Relaxed structures: Fm-3m CaF2(111) on C2/c YNbO4(22-1)

4 cells of CaF2(111) on 1 of YNbO4(22-1), with [1-21] along [1-10]; the film is strained by −0.4% and −2.9% in the plane and +1.8% along its normal. The learned potential PET-MAD placed the film on the substrate, for up to three pairs of terminations. DFT then relaxed up to 6 Å on each side of the interface, with the rest of the substrate held and the rest of the film rigid, and the same atoms of each slab alone.

The interface (24 Ca, 48 F, 14 Nb, 56 O and 14 Y atoms), relaxed in r2SCAN+rVV10:
156
Lattice="6.4999 0 0 -0.1691 7.5968 0 0 0 53.76" pbc="T T F"
O 3.989 3.927 7.141
O 0.163 4.355 8.228
O 2.466 6.428 8.164
O 0.071 0.144 8.375
Nb 4.337 4.06 8.821
Nb 0.787 6.062 8.797
Y 4.322 0.162 9.004
Y 0.876 2.304 9.027
O 5.126 2.324 9.293
O 2.622 3.668 9.579
O 4.904 5.824 9.562
O 2.354 0.766 10.075
O 0.952 5.784 10.636
O 4.805 0.519 11.195
O 0.576 2.643 11.153
O 4.573 3.992 11.525
Nb 5.344 2.293 11.774
Y 2.246 4.196 11.808
Nb 2.493 0.388 11.92
Y 5.515 6.057 11.886
O 3.135 6.287 12.289
O 0.779 0.105 12.544
O 3.085 2.112 12.502
O 0.334 4.563 13.101
O 5.573 2.011 13.577
O 5.123 6.497 14.12
O 2.813 4.435 14.159
O 2.766 0.304 14.374
Nb 3.394 6.184 14.711
Y 0.402 0.489 14.795
Y 3.682 2.39 14.841
Nb 0.52 4.292 14.926
O 1.318 2.574 15.262
O 5.291 3.978 15.516
O 1.102 6.04 15.477
O 5.011 0.867 16.059
O 3.581 5.912 16.535
O 0.99 0.739 17.117
O 3.3 2.801 17.078
O 0.774 4.205 17.332
Nb 1.571 2.487 17.669
Y 4.91 4.389 17.753
Y 1.69 6.29 17.799
Nb 5.197 0.596 17.884
O 5.825 6.475 18.22
O 5.779 2.344 18.435
O 3.468 0.281 18.474
O 3.019 4.768 19.017
O 1.758 2.216 19.493
O 1.308 6.702 20.036
O 5.498 4.64 20.075
O 5.451 0.508 20.291
Nb 6.079 6.388 20.627
Y 3.087 0.693 20.711
Y 6.366 2.594 20.757
Nb 3.205 4.496 20.842
O 4.002 2.779 21.178
O 1.476 4.182 21.432
O 3.786 6.244 21.393
O 1.196 1.071 21.975
O 6.246 6.101 22.449
O 3.684 0.961 23.046
O 5.982 2.999 23.011
O 3.463 4.396 23.264
Nb 4.266 2.694 23.625
Y 1.074 4.613 23.678
Y 4.361 6.484 23.743
Nb 1.42 0.79 23.782
O 2.034 6.678 24.064
O 1.962 2.558 24.339
O 6.181 0.459 24.352
O 5.66 4.953 24.969
O 4.422 2.367 25.472
O 1.733 4.881 25.957
O 3.974 7.026 26.008
O 1.663 0.724 26.209
Y 5.887 0.839 26.545
Y 2.479 2.899 26.588
Nb 2.259 6.593 26.654
Nb 5.788 4.67 26.817
O 0.192 3 27.099
O 0.03 6.378 27.305
O 4.043 4.414 27.365
O 2.55 6.617 28.448
F 5.427 1.042 28.655
F 2.509 2.283 28.671
F 5.916 4.593 29.093
Ca 0.27 2.616 29.788
Ca 3.726 4.787 29.907
Ca 0.624 6.345 29.937
Ca 3.597 0.695 30.03
F 1.599 4.272 30.405
F 4.971 6.652 30.468
F 1.323 0.849 30.552
F 4.62 2.716 30.56
F 2.585 6.441 31.093
F 0.395 2.694 32.146
F 3.76 4.523 32.229
F 0.296 6.379 32.24
F 3.753 0.865 32.279
Ca 1.556 0.724 33
Ca 1.53 4.577 32.981
Ca 4.645 6.484 32.998
Ca 4.8 2.697 33.068
F 5.917 0.771 33.81
F 2.571 2.677 33.806
F 5.847 4.578 33.849
F 2.514 6.473 33.859
F 1.583 0.748 35.378
F 4.791 2.647 35.378
F 1.499 4.547 35.378
F 4.707 6.446 35.378
Ca 5.911 0.758 36.189
Ca 2.619 2.657 36.189
Ca 5.827 4.556 36.189
Ca 2.535 6.456 36.189
F 3.74 0.769 37.001
F 0.448 2.668 37.001
F 3.655 4.567 37.001
F 0.363 6.467 37.001
F 5.917 0.748 38.567
F 2.625 2.647 38.567
F 5.832 4.547 38.567
F 2.54 6.446 38.567
Ca 3.745 0.758 39.379
Ca 0.452 2.657 39.379
Ca 3.66 4.556 39.379
Ca 0.368 6.456 39.379
F 1.573 0.769 40.19
F 4.781 2.668 40.19
F 1.489 4.567 40.19
F 4.696 6.467 40.19
F 3.755 0.742 41.755
F 0.462 2.641 41.755
F 3.67 4.541 41.755
F 0.378 6.44 41.755
Ca 1.586 0.748 42.574
Ca 4.794 2.647 42.574
Ca 1.502 4.547 42.574
Ca 4.709 6.446 42.574
F 5.913 0.757 43.384
F 2.621 2.657 43.384
F 5.829 4.556 43.384
F 2.536 6.455 43.384
F 1.591 0.73 44.926
F 4.799 2.629 44.926
F 1.507 4.528 44.926
F 4.715 6.428 44.926
Ca 5.922 0.738 45.745
Ca 2.63 2.638 45.745
Ca 5.838 4.537 45.745
Ca 2.545 6.436 45.745
F 3.755 0.737 46.586
F 0.463 2.636 46.586
F 3.671 4.535 46.586
F 0.379 6.435 46.586

The strained slab of Fm-3m CaF2(111) alone (24 Ca and 48 F atoms), relaxed in r2SCAN+rVV10:
72
Lattice="6.4999 0 0 -0.1691 7.5968 0 0 0 30.72" pbc="T T F"
F 5.899 0.783 6.583
F 2.607 2.683 6.584
F 5.815 4.582 6.583
F 2.523 6.481 6.583
Ca 3.733 0.783 7.412
Ca 0.441 2.682 7.412
Ca 3.649 4.581 7.412
Ca 0.356 6.481 7.411
F 1.562 0.791 8.227
F 4.77 2.689 8.227
F 1.478 4.589 8.227
F 4.686 6.488 8.227
F 3.744 0.764 9.768
F 0.452 2.663 9.768
F 3.659 4.562 9.768
F 0.367 6.462 9.768
Ca 1.574 0.771 10.582
Ca 4.781 2.67 10.582
Ca 1.489 4.569 10.582
Ca 4.697 6.468 10.582
F 5.903 0.777 11.393
F 2.611 2.676 11.393
F 5.818 4.575 11.393
F 2.526 6.474 11.393
F 1.585 0.75 12.953
F 4.793 2.65 12.953
F 1.5 4.549 12.953
F 4.708 6.448 12.953
Ca 5.913 0.76 13.765
Ca 2.621 2.659 13.765
Ca 5.828 4.559 13.765
Ca 2.536 6.458 13.765
F 3.741 0.771 14.576
F 0.449 2.671 14.576
F 3.657 4.57 14.576
F 0.365 6.469 14.576
F 5.918 0.75 16.142
F 2.626 2.65 16.142
F 5.834 4.549 16.142
F 2.541 6.448 16.142
Ca 3.746 0.76 16.954
Ca 0.454 2.659 16.954
Ca 3.662 4.559 16.954
Ca 0.369 6.458 16.954
F 1.575 0.771 17.765
F 4.782 2.671 17.765
F 1.49 4.57 17.765
F 4.698 6.469 17.765
F 3.756 0.744 19.331
F 0.464 2.644 19.331
F 3.672 4.543 19.331
F 0.379 6.442 19.331
Ca 1.588 0.75 20.149
Ca 4.795 2.65 20.149
Ca 1.503 4.549 20.149
Ca 4.711 6.448 20.149
F 5.915 0.76 20.959
F 2.622 2.659 20.959
F 5.83 4.558 20.959
F 2.538 6.457 20.959
F 1.593 0.732 22.501
F 4.801 2.631 22.501
F 1.508 4.53 22.501
F 4.716 6.43 22.501
Ca 5.924 0.741 23.32
Ca 2.631 2.64 23.32
Ca 5.839 4.539 23.32
Ca 2.547 6.438 23.32
F 3.757 0.739 24.162
F 0.465 2.638 24.162
F 3.672 4.538 24.162
F 0.38 6.437 24.162
